Relaxed structures from a DFT study of the reaction H* → H(g) (desorption of a radical) at a surface P atom on H-covered GaP(001)-2×2

They can include metastable forms and reference structures, such as a clean host or a free molecule. Learned potentials proposed many of the starting structures, and made any amorphous part.

A slab (Ga24H16P32), relaxed in r2SCAN+rVV10 with the first 28 atoms held:
72
Lattice="10.8736 0 0 0 10.8736 0 0 0 22.5" pbc="T T F"
H 0.59 0.59 6
H 6.027 0.59 6
H 2.128 2.128 6
H 7.565 2.128 6
H 4.846 4.846 6
H 10.283 4.846 6
H 0.59 6.027 6
H 6.027 6.027 6
H 2.128 7.565 6
H 7.565 7.565 6
H 4.846 10.283 6
H 10.283 10.283 6
P 1.359 1.359 6.929
P 6.796 1.359 6.929
P 4.078 4.078 6.929
P 9.514 4.078 6.929
P 1.359 6.796 6.929
P 6.796 6.796 6.929
P 4.078 9.514 6.929
P 9.514 9.514 6.929
Ga 2.718 0 8.288
Ga 8.155 0 8.288
Ga 0 2.718 8.288
Ga 5.437 2.718 8.288
Ga 2.718 5.437 8.288
Ga 8.155 5.437 8.288
Ga 0 8.155 8.288
Ga 5.437 8.155 8.288
P 9.464 1.435 9.65
P 6.868 4.029 9.641
P 1.352 4.111 9.643
P 4.027 6.871 9.65
P 1.431 9.466 9.641
P 6.789 9.548 9.643
P 4.115 1.349 9.651
P 9.551 6.786 9.651
Ga 0.03 0.025 10.838
Ga 5.467 5.462 10.839
Ga 2.772 2.777 10.898
Ga 8.209 8.214 10.898
Ga 5.475 0.021 11.125
Ga 0.038 5.457 11.125
Ga 8.205 2.786 11.167
Ga 2.768 8.222 11.167
P 1.391 1.39 12.137
P 6.828 6.827 12.137
P 4.13 4.129 12.171
P 9.567 9.566 12.171
P 6.835 1.397 12.574
P 9.564 4.126 12.603
P 1.398 6.834 12.574
P 4.127 9.563 12.603
Ga 2.689 0.26 13.722
Ga 0.109 2.537 13.721
Ga 5.27 2.82 13.729
Ga 2.973 5.422 13.729
Ga 8.126 5.697 13.722
Ga 5.546 7.974 13.721
Ga 10.707 8.257 13.729
Ga 8.41 10.859 13.729
P 2.034 3.486 14.836
P 6.206 4.751 14.85
P 7.47 8.923 14.836
P 0.769 10.188 14.85
P 3.602 1.916 15.144
P 9.038 7.353 15.144
P 10.073 0.888 15.156
P 4.636 6.324 15.156
H 1.692 3.812 16.169
H 6.545 4.428 16.184
H 7.128 9.25 16.169
H 1.108 9.864 16.184

A slab (Ga24H15P32, net moment 1 μB), relaxed in r2SCAN+rVV10 with the first 28 atoms held:
71
Lattice="10.8736 0 0 0 10.8736 0 0 0 22.5" pbc="T T F"
H 0.59 0.59 6
H 6.027 0.59 6
H 2.128 2.128 6
H 7.565 2.128 6
H 4.846 4.846 6
H 10.283 4.846 6
H 0.59 6.027 6
H 6.027 6.027 6
H 2.128 7.565 6
H 7.565 7.565 6
H 4.846 10.283 6
H 10.283 10.283 6
P 1.359 1.359 6.929
P 6.796 1.359 6.929
P 4.078 4.078 6.929
P 9.514 4.078 6.929
P 1.359 6.796 6.929
P 6.796 6.796 6.929
P 4.078 9.514 6.929
P 9.514 9.514 6.929
Ga 2.718 0 8.288
Ga 8.155 0 8.288
Ga 0 2.718 8.288
Ga 5.437 2.718 8.288
Ga 2.718 5.437 8.288
Ga 8.155 5.437 8.288
Ga 0 8.155 8.288
Ga 5.437 8.155 8.288
P 4.115 1.347 9.648
P 6.866 4.032 9.645
P 1.349 4.113 9.641
P 9.552 6.786 9.647
P 1.432 9.465 9.641
P 6.787 9.55 9.64
P 9.461 1.437 9.65
P 4.029 6.869 9.653
Ga 0.029 0.025 10.836
Ga 2.77 2.774 10.89
Ga 5.468 5.463 10.851
Ga 8.211 8.215 10.89
Ga 5.476 0.025 11.126
Ga 0.032 5.456 11.126
Ga 8.202 2.787 11.172
Ga 2.771 8.219 11.168
P 1.389 1.391 12.132
P 6.84 6.832 12.134
P 4.124 4.118 12.168
P 9.565 9.567 12.166
P 6.83 1.399 12.58
P 9.56 4.13 12.61
P 1.393 6.834 12.575
P 4.126 9.565 12.604
Ga 2.684 0.261 13.718
Ga 0.101 2.533 13.716
Ga 2.937 5.387 13.723
Ga 8.121 5.696 13.746
Ga 5.582 8.008 13.715
Ga 10.704 8.261 13.726
Ga 8.413 10.866 13.724
Ga 5.269 2.823 13.751
P 2.022 3.468 14.846
P 6.214 4.741 14.842
P 7.488 8.934 14.847
P 0.768 10.189 14.845
P 3.594 1.905 15.149
P 4.695 6.265 15.055
P 10.072 0.888 15.156
P 9.049 7.359 15.15
H 1.68 3.805 16.176
H 7.135 9.259 16.177
H 1.107 9.866 16.179
